Relaxed structures: ZnVO3

Films of ZnVO3 with (010) faces were cut to different thicknesses. Each has the bulk's composition, and bare surfaces. Indices refer to the conventional cell of the ordered crystal (Cmcm). On the tetragonal axes of the simpler crystal in which V and Zn aren't told apart, (010) is of the type {001}. The in-plane lattice was held at the bulk's, and all atoms relaxed.

ZnVO3 (Cmcm), spin-polarized, relaxed in HSE06:
{"group": "Cmcm", "cell": {"a": 5.276, "b": 10.143, "c": 5.213}, "sites": [["O", "4c", 0, 0.2681, 0.75], ["O", "8e", 0.2347, 0.5, 0], ["V", "4c", 0, 0.4293, 0.75], ["Zn", "4c", 0, 0.0789, 0.75]]}

The (010) surface of ZnVO3 (Cmcm), 5.1 Å film, spin-polarized, relaxed in HSE06:
10
Lattice="5.213 0 0 0 5.2758 0 0 0 17.7482" pbc="T T F"
O 1.303 0 6.537
V 1.303 0 8.107
Zn 3.91 2.638 8.319
O 0 1.261 8.874
O 2.607 1.261 8.874
O 0 4.015 8.874
O 2.607 4.015 8.874
Zn 1.303 2.638 9.429
V 3.91 0 9.641
O 3.91 0 11.211

The (010) surface of ZnVO3 (Cmcm), 5.1 Å film, spin-polarized, relaxed in PBEsol:
10
Lattice="5.1876 0 0 0 5.2452 0 0 0 17.7482" pbc="T T F"
O 1.297 0 6.527
V 1.297 0 8.111
Zn 3.891 2.623 8.296
O 0 1.253 8.874
O 2.594 1.253 8.874
O 0 3.992 8.874
O 2.594 3.992 8.874
Zn 1.297 2.623 9.452
V 3.891 0 9.637
O 3.891 0 11.222

The (010) surface of ZnVO3 (Cmcm), 5.1 Å film, spin-polarized, relaxed in r2SCAN:
10
Lattice="5.2113 0 0 0 5.2625 0 0 0 17.7482" pbc="T T F"
O 1.303 0 6.519
V 1.303 0 8.102
Zn 3.908 2.631 8.323
O 0 1.261 8.874
O 2.606 1.261 8.874
O 0 4.001 8.874
O 2.606 4.001 8.874
Zn 1.303 2.631 9.425
V 3.908 0 9.647
O 3.908 0 11.229

The (010) surface of ZnVO3 (Cmcm), 10.2 Å film, spin-polarized, relaxed in HSE06:
20
Lattice="5.213 0 0 0 5.2758 0 0 0 22.828" pbc="T T F"
O 1.303 0 6.539
V 1.303 0 8.109
Zn 3.91 2.638 8.32
O 2.618 1.25 8.876
O 5.201 1.25 8.876
O 2.618 4.026 8.876
O 5.201 4.026 8.876
V 3.91 0 9.593
Zn 1.303 2.638 9.679
O 3.91 0 11.229
O 1.303 2.638 11.599
Zn 3.91 0 13.149
V 1.303 2.638 13.236
O 0.012 1.388 13.952
O 2.595 1.388 13.952
O 0.012 3.888 13.952
O 2.595 3.888 13.952
Zn 1.303 0 14.508
V 3.91 2.638 14.719
O 3.91 2.638 16.289

The (010) surface of ZnVO3 (Cmcm), 10.2 Å film, spin-polarized, relaxed in PBEsol:
20
Lattice="5.1876 0 0 0 5.2452 0 0 0 22.828" pbc="T T F"
O 1.297 0 6.523
V 1.297 0 8.106
Zn 3.891 2.623 8.301
O 2.6 1.246 8.867
O 5.181 1.246 8.867
O 2.6 3.999 8.867
O 5.181 3.999 8.867
V 3.891 0 9.592
Zn 1.297 2.623 9.688
O 3.891 0 11.247
O 1.297 2.623 11.581
Zn 3.891 0 13.14
V 1.297 2.623 13.236
O 0.007 1.377 13.961
O 2.587 1.377 13.961
O 0.007 3.868 13.961
O 2.587 3.868 13.961
Zn 1.297 0 14.527
V 3.891 2.623 14.722
O 3.891 2.623 16.305

The (010) surface of ZnVO3 (Cmcm), 10.2 Å film, spin-polarized, relaxed in r2SCAN:
20
Lattice="5.2113 0 0 0 5.2625 0 0 0 22.828" pbc="T T F"
O 1.303 0 6.523
V 1.303 0 8.104
Zn 3.908 2.631 8.327
O 2.615 1.252 8.875
O 5.202 1.252 8.875
O 2.615 4.011 8.875
O 5.202 4.011 8.875
V 3.908 0 9.602
Zn 1.303 2.631 9.671
O 3.908 0 11.254
O 1.303 2.631 11.574
Zn 3.908 0 13.157
V 1.303 2.631 13.226
O 0.009 1.379 13.953
O 2.597 1.379 13.953
O 0.009 3.883 13.953
O 2.597 3.883 13.953
Zn 1.303 0 14.501
V 3.908 2.631 14.724
O 3.908 2.631 16.305

The (010) surface of ZnVO3 (Cmcm), 15.2 Å film, spin-polarized, relaxed in HSE06:
30
Lattice="5.213 0 0 0 5.2758 0 0 0 27.9079" pbc="T T F"
O 1.303 0 6.543
V 1.303 0 8.113
Zn 3.91 2.638 8.324
O 2.618 1.25 8.88
O 5.202 1.25 8.88
O 2.618 4.026 8.88
O 5.202 4.026 8.88
V 3.91 0 9.596
Zn 1.303 2.638 9.682
O 3.91 0 11.233
O 1.303 2.638 11.602
Zn 3.91 0 13.153
V 1.303 2.638 13.237
O 0 1.4 13.954
O 2.607 1.4 13.954
O 0 3.876 13.954
O 2.607 3.876 13.954
V 3.91 2.638 14.671
Zn 1.303 0 14.755
O 3.91 2.638 16.306
O 1.303 0 16.675
Zn 3.91 2.638 18.226
V 1.303 0 18.311
O 0.011 1.25 19.028
O 2.595 1.25 19.028
O 0.011 4.026 19.028
O 2.595 4.026 19.028
Zn 1.303 2.638 19.584
V 3.91 0 19.795
O 3.91 0 21.364

The (010) surface of ZnVO3 (Cmcm), 15.2 Å film, spin-polarized, relaxed in PBEsol:
30
Lattice="5.1876 0 0 0 5.2452 0 0 0 27.9079" pbc="T T F"
O 1.297 0 6.523
V 1.297 0 8.106
Zn 3.891 2.623 8.301
O 2.6 1.246 8.867
O 5.181 1.246 8.867
O 2.6 3.999 8.867
O 5.181 3.999 8.867
V 3.891 0 9.593
Zn 1.297 2.623 9.686
O 3.891 0 11.246
O 1.297 2.623 11.579
Zn 3.891 0 13.142
V 1.297 2.623 13.231
O 0 1.385 13.954
O 2.594 1.385 13.954
O 0 3.86 13.954
O 2.594 3.86 13.954
V 3.891 2.623 14.677
Zn 1.297 0 14.766
O 3.891 2.623 16.329
O 1.297 0 16.661
Zn 3.891 2.623 18.222
V 1.297 0 18.315
O 0.007 1.246 19.041
O 2.587 1.246 19.041
O 0.007 3.999 19.041
O 2.587 3.999 19.041
Zn 1.297 2.623 19.607
V 3.891 0 19.802
O 3.891 0 21.385

The (010) surface of ZnVO3 (Cmcm), 15.2 Å film, spin-polarized, relaxed in r2SCAN:
30
Lattice="5.2113 0 0 0 5.2625 0 0 0 27.9079" pbc="T T F"
O 1.303 0 6.528
V 1.303 0 8.11
Zn 3.908 2.631 8.332
O 2.615 1.252 8.88
O 5.202 1.252 8.88
O 2.615 4.011 8.88
O 5.202 4.011 8.88
V 3.908 0 9.608
Zn 1.303 2.631 9.675
O 3.908 0 11.259
O 1.303 2.631 11.578
Zn 3.908 0 13.163
V 1.303 2.631 13.228
O 0 1.389 13.954
O 2.606 1.389 13.954
O 0 3.873 13.954
O 2.606 3.873 13.954
Zn 1.303 0 14.745
V 3.908 2.631 14.679
O 3.908 2.631 16.33
O 1.303 0 16.649
Zn 3.908 2.631 18.233
V 1.303 0 18.3
O 0.009 1.252 19.028
O 2.597 1.252 19.028
O 0.009 4.011 19.028
O 2.597 4.011 19.028
Zn 1.303 2.631 19.575
V 3.908 0 19.798
O 3.908 0 21.38

The (010) surface of ZnVO3 (Cmcm), 20.3 Å film, spin-polarized, relaxed in HSE06:
40
Lattice="5.213 0 0 0 5.2758 0 0 0 32.9878" pbc="T T F"
O 1.303 0 6.547
V 1.303 0 8.116
Zn 3.91 2.638 8.328
O 2.618 1.25 8.884
O 5.202 1.25 8.884
O 2.618 4.026 8.884
O 5.202 4.026 8.884
V 3.91 0 9.6
Zn 1.303 2.638 9.686
O 3.91 0 11.236
O 1.303 2.638 11.606
Zn 3.91 0 13.156
V 1.303 2.638 13.241
O 0 1.4 13.958
O 2.607 1.4 13.958
O 0 3.876 13.958
O 2.607 3.876 13.958
V 3.91 2.638 14.675
Zn 1.303 0 14.757
O 3.91 2.638 16.31
O 1.303 0 16.678
Zn 3.91 2.638 18.23
V 1.303 0 18.313
O 0 1.238 19.03
O 2.606 1.238 19.03
O 0 4.038 19.03
O 2.606 4.038 19.03
V 3.91 0 19.746
Zn 1.303 2.638 19.831
O 3.91 0 21.382
O 1.303 2.638 21.752
Zn 3.91 0 23.302
V 1.303 2.638 23.388
O 0.011 1.388 24.104
O 2.595 1.388 24.104
O 0.011 3.888 24.104
O 2.595 3.888 24.104
Zn 1.303 0 24.66
V 3.91 2.638 24.871
O 3.91 2.638 26.441

The (010) surface of ZnVO3 (Cmcm), 20.3 Å film, spin-polarized, relaxed in PBEsol:
40
Lattice="5.1876 0 0 0 5.2452 0 0 0 32.9878" pbc="T T F"
O 1.297 0 6.523
V 1.297 0 8.106
Zn 3.891 2.623 8.301
O 2.6 1.246 8.867
O 5.181 1.246 8.867
O 2.6 3.999 8.867
O 5.181 3.999 8.867
V 3.891 0 9.593
Zn 1.297 2.623 9.686
O 3.891 0 11.246
O 1.297 2.623 11.579
Zn 3.891 0 13.142
V 1.297 2.623 13.231
O 0 1.385 13.954
O 2.594 1.385 13.954
O 0 3.86 13.954
O 2.594 3.86 13.954
V 3.891 2.623 14.677
Zn 1.297 0 14.764
O 3.891 2.623 16.328
O 1.297 0 16.66
Zn 3.891 2.623 18.224
V 1.297 0 18.311
O 0 1.237 19.034
O 2.594 1.237 19.034
O 0 4.008 19.034
O 2.594 4.008 19.034
V 3.891 0 19.756
Zn 1.297 2.623 19.846
O 3.891 0 21.409
O 1.297 2.623 21.741
Zn 3.891 0 23.302
V 1.297 2.623 23.395
O 0.007 1.377 24.121
O 2.587 1.377 24.121
O 0.007 3.868 24.121
O 2.587 3.868 24.121
Zn 1.297 0 24.687
V 3.891 2.623 24.881
O 3.891 2.623 26.465

The (010) surface of ZnVO3 (Cmcm), 20.3 Å film, spin-polarized, relaxed in r2SCAN:
40
Lattice="5.2113 0 0 0 5.2625 0 0 0 32.9878" pbc="T T F"
O 1.303 0 6.533
V 1.303 0 8.115
Zn 3.908 2.631 8.338
O 2.615 1.252 8.886
O 5.202 1.252 8.886
O 2.615 4.011 8.886
O 5.202 4.011 8.886
V 3.908 0 9.613
Zn 1.303 2.631 9.68
O 3.908 0 11.264
O 1.303 2.631 11.584
Zn 3.908 0 13.168
V 1.303 2.631 13.234
O 0 1.389 13.959
O 2.606 1.389 13.959
O 0 3.873 13.959
O 2.606 3.873 13.959
Zn 1.303 0 14.749
V 3.908 2.631 14.685
O 3.908 2.631 16.335
O 1.303 0 16.653
Zn 3.908 2.631 18.239
V 1.303 0 18.302
O 0 1.242 19.029
O 2.606 1.242 19.029
O 0 4.02 19.029
O 2.606 4.02 19.029
V 3.908 0 19.754
Zn 1.303 2.631 19.82
O 3.908 0 21.404
O 1.303 2.631 21.724
Zn 3.908 0 23.308
V 1.303 2.631 23.375
O 0.009 1.379 24.102
O 2.597 1.379 24.102
O 0.009 3.883 24.102
O 2.597 3.883 24.102
Zn 1.303 0 24.65
V 3.908 2.631 24.873
O 3.908 2.631 26.454
